Relaxed point defects in LaBa3Ru2Ta2O12 (Pn-3m)

Each is one defect in a periodic cell, named by the atoms that it adds and removes. Nearby atoms may have rearranged, and its site needn't be the most stable one. Unless it was free, the lattice is the bulk crystal's, which may come from another functional.

One O vacancy (Ba12La4O47Ru8Ta8, net moment 4 μB), relaxed in r2SCAN:
79
Lattice="8.0874 8.0874 0 8.0874 0 8.0874 -16.1749 -16.1749 -16.1749" pbc="T T T"
Ru -8.074 -8.074 -15.901
La -6.097 -6.097 -14.181
O -12.161 -12.161 -14.115
Ba -10.138 -10.138 -14.133
O -6.14 -8.028 -12.306
O -12.162 -14.114 -12.166
O -8.096 -10.053 -12.176
Ta -12.143 -12.143 -12.146
O -10.15 -12.083 -12.068
Ta -8.106 -8.106 -12.083
O -8.091 -8.091 -10.188
Ba -10.087 -14.179 -10.103
O -8.132 -12.1 -10.062
Ba -6.044 -10.119 -10.105
O -3.947 -8.143 -10.063
Ba -6.052 -6.052 -10.118
O -3.987 -3.987 -10.148
La -2.148 -2.148 -10.032
O -8.133 -10.148 -8.151
O -6.103 -12.171 -8.057
Ta -8.073 -12.115 -8.079
O -3.983 -10.059 -8.116
Ru -8.08 -8.08 -8.104
Ta -4.04 -8.087 -8.078
O -6.014 -8.044 -8.08
O -4.085 -6.108 -8.061
Ru -4.048 -4.048 -8.089
O -1.978 -4.003 -8.147
O -2.034 -8.106 -8.007
O 0.065 -6.037 -7.941
O -4.147 -8.018 -6.098
La -6.045 -6.045 -6.072
Ba -2.053 -6.036 -6.058
O 0.035 -4.035 -6.111
Ba -2.02 -2.02 -6.062
Ba 2.02 -2.011 -6.066
O 0.058 0.058 -6.054
O -4.111 -4.111 -6.021
O 0.059 -6.14 -4.219
O -1.966 -8.096 -4.089
O 2.06 -4.075 -4.078
Ru -0.003 -4.045 -4.064
Ta 0.003 0.003 -4.061
O 1.976 0.033 -4.055
O 3.989 2.059 -4.075
O -2.064 -4.009 -4.014
O 4.092 -2.063 -3.98
O -0.053 -1.987 -4.024
Ru 4.042 0.003 -4.044
Ta 4.046 4.046 -4.025
O -0.12 -0.12 -2.108
O 4.075 4.075 -2.055
O -0.056 -3.947 -1.976
Ba 1.996 -2 -2.015
La -1.929 -1.929 -2.038
O 4.075 -0.045 -1.974
Ba 2.006 2.006 -2.018
Ba 6.056 2.044 -2.018
O 4.084 -1.978 -0.06
O 6.027 -0.045 -0.064
O 0.044 -6.014 0.008
O 1.98 -4.085 0.027
Ta 4.06 0.014 0.009
O 4.004 1.984 0.03
Ta 8.088 4.047 0.01
Ru 4.051 4.051 0
O 6.116 4.104 -0.029
O 2.051 0.065 0.146
O 8.069 6.053 0.081
Ba 2.051 -2.053 2.029
O 4.053 0.035 1.977
Ba 6.076 2.02 2.022
O 8.157 3.94 1.989
Ru 4.043 -0.003 4.023
O 8.121 1.976 4.032
Ru 8.091 4.042 4.043
O 10.147 3.989 4.012
O 4.078 -2.064 4.073
O 6.1 -0.053 4.064
